Relaxed structures from a DFT study of the C40 VSi2(0001) / 7 atomic planes of N-terminated rock-salt TiN(111) / C40 VSi2(0001) junction

They can include metastable forms and reference structures, such as a clean host or a free molecule. Learned potentials proposed many of the starting structures, and made any amorphous part.

One of the parted halves (28 N, 28 Si, 21 Ti and 14 V atoms, net moment 5 μB), relaxed in r2SCAN with the first 18 atoms held:
91
Lattice="7.8698 0 0 -3.9349 6.8154 0 0 0 41" pbc="T T F"
V 1.967 1.136 6.5
Si 4.575 1.108 6.5
Si -0.64 1.164 6.5
V -1.967 3.408 6.5
Si 0.64 3.38 6.5
Si 3.295 3.435 6.5
Si -0.64 5.707 6.5
V 1.967 5.68 6.5
Si 4.575 5.652 6.5
Si 3.295 1.108 8.607
V 5.902 1.136 8.607
Si 0.64 1.164 8.607
Si -0.64 3.38 8.607
V 1.967 3.408 8.607
Si 4.575 3.435 8.607
V -1.967 5.68 8.607
Si 0.64 5.707 8.607
Si 3.295 5.652 8.607
Si 2.643 0.012 10.73
Si 5.21 0.008 10.698
Si -1.283 2.281 10.704
Si 1.288 2.273 10.747
V 3.941 2.262 10.674
Si 2.672 4.529 10.69
Si 5.22 4.537 10.717
V 0.007 4.552 10.744
V -3.925 6.806 10.739
V 1.933 5.623 12.708
Si 7.102 1.141 12.812
V 1.997 1.177 12.842
V 5.888 3.342 12.797
Si 3.363 3.398 12.762
Si 4.558 1.132 12.851
Si 0.638 3.417 12.875
Si -3.173 5.65 12.889
Si -0.66 5.703 12.927
Si 3.216 6.403 14.585
V 2.128 3.985 14.842
V 0.07 2.106 14.947
Si 2.747 1.15 15.138
Si 5.233 3.069 15.115
Si -0.631 5.09 15.175
N 3.533 2.697 15.899
N 0.469 3.931 16.024
N -0.206 6.661 16.017
N -2.162 4.637 16.057
N 2.862 5.672 16.124
N 1.271 0.954 16.203
N 6.181 1.938 16.152
Ti 7.341 0.574 17.278
Ti 4.581 1.484 17.39
Ti 1.685 2.573 17.369
Ti -1.059 3.458 17.437
Ti 3.98 4.455 17.353
Ti 1.162 5.452 17.357
Ti -1.738 6.427 17.435
N 5.663 0.231 18.564
N 2.841 1.217 18.571
N 0.049 2.165 18.581
N 5.095 3.14 18.576
N 2.287 4.145 18.56
N -0.543 5.124 18.588
N -3.37 6.068 18.574
Ti 1.139 0.883 19.821
Ti 6.209 1.847 19.804
Ti 3.399 2.828 19.812
Ti 0.611 3.814 19.828
Ti 2.844 5.758 19.761
Ti -2.221 4.755 19.857
Ti 0.032 6.709 19.852
N 4.52 1.528 20.945
N 1.717 2.508 20.95
N 3.968 4.445 20.94
N 7.343 0.56 20.959
N -1.09 3.482 20.954
N 1.145 5.433 20.952
N -1.658 6.396 20.952
Ti 5.654 0.234 22.485
Ti 2.841 1.208 22.497
Ti 0.028 2.18 22.486
Ti 5.088 3.156 22.496
Ti 2.277 4.127 22.485
Ti -0.533 5.102 22.506
Ti -3.347 6.081 22.485
N 1.153 0.883 23.261
N 6.212 1.857 23.258
N 3.401 2.832 23.26
N 0.596 3.802 23.261
N -2.224 4.779 23.261
N 2.839 5.75 23.253
N 0.031 6.728 23.263

One of the parted halves (30 Si and 15 V atoms), relaxed in r2SCAN with the first 18 atoms held:
45
Lattice="7.8698 0 0 -3.9349 6.8154 0 0 0 41" pbc="T T F"
Si 0.266 0.017 30.997
Si 2.826 0.017 30.997
V 5.481 0.017 30.997
Si -1.109 2.289 30.997
V 1.546 2.289 30.997
Si 4.201 2.289 30.997
V -2.389 4.561 30.997
Si 0.266 4.561 30.997
Si 2.826 4.561 30.997
Si 2.186 1.125 33.103
V -0.421 1.153 33.103
Si 4.841 1.181 33.103
Si -1.749 3.397 33.103
V 3.513 3.425 33.103
Si 0.906 3.453 33.103
Si -3.029 5.724 33.103
V -0.421 5.697 33.103
Si 2.186 5.669 33.103
Si 0.192 0.043 24.618
Si -1.033 2.263 24.619
Si 4.129 2.307 24.621
Si 2.895 4.533 24.621
Si 0.197 4.585 24.616
Si -1.039 6.808 24.619
V 5.477 0.014 24.758
V 1.546 2.286 24.755
V -2.388 4.558 24.752
Si 2.186 1.117 26.769
V -0.422 1.151 26.804
Si 4.841 1.187 26.771
Si -1.749 3.389 26.768
V 3.515 3.424 26.805
Si 0.905 3.459 26.768
Si -3.028 5.731 26.766
V -0.419 5.696 26.803
Si 2.187 5.66 26.769
Si 0.91 1.13 28.891
V 3.514 1.152 28.89
Si 6.118 1.175 28.892
V -0.421 3.424 28.89
Si 2.182 3.446 28.891
Si 4.846 3.402 28.891
Si -1.753 5.718 28.89
Si 0.911 5.673 28.891
V 3.514 5.696 28.889

One of the parted halves (30 Si and 15 V atoms, net moment 11.3 μB), relaxed in r2SCAN with the first 18 atoms held:
45
Lattice="7.8698 0 0 -3.9349 6.8154 0 0 0 41" pbc="T T F"
Si 0.266 0.017 30.997
Si 2.826 0.017 30.997
V 5.481 0.017 30.997
Si -1.109 2.289 30.997
V 1.546 2.289 30.997
Si 4.201 2.289 30.997
V -2.389 4.561 30.997
Si 0.266 4.561 30.997
Si 2.826 4.561 30.997
Si 2.186 1.125 33.103
V -0.421 1.153 33.103
Si 4.841 1.181 33.103
Si -1.749 3.397 33.103
V 3.513 3.425 33.103
Si 0.906 3.453 33.103
Si -3.029 5.724 33.103
V -0.421 5.697 33.103
Si 2.186 5.669 33.103
Si 0.209 0.041 24.629
Si -1.052 2.263 24.629
Si 4.144 2.313 24.629
Si 2.883 4.535 24.629
Si 0.209 4.585 24.629
Si -1.052 6.807 24.629
V 5.481 0.016 24.712
V 1.546 2.288 24.712
V -2.389 4.56 24.712
Si 2.19 1.12 26.77
V -0.421 1.152 26.792
Si 4.837 1.185 26.77
Si -1.745 3.392 26.77
V 3.514 3.424 26.792
Si 0.902 3.457 26.77
Si -3.032 5.729 26.77
V -0.421 5.696 26.792
Si 2.19 5.663 26.77
Si 0.91 1.128 28.887
V 3.514 1.153 28.889
Si 6.118 1.178 28.887
V -0.421 3.425 28.889
Si 2.183 3.449 28.887
Si 4.844 3.4 28.887
Si -1.752 5.721 28.887
Si 0.91 5.672 28.887
V 3.514 5.696 28.889
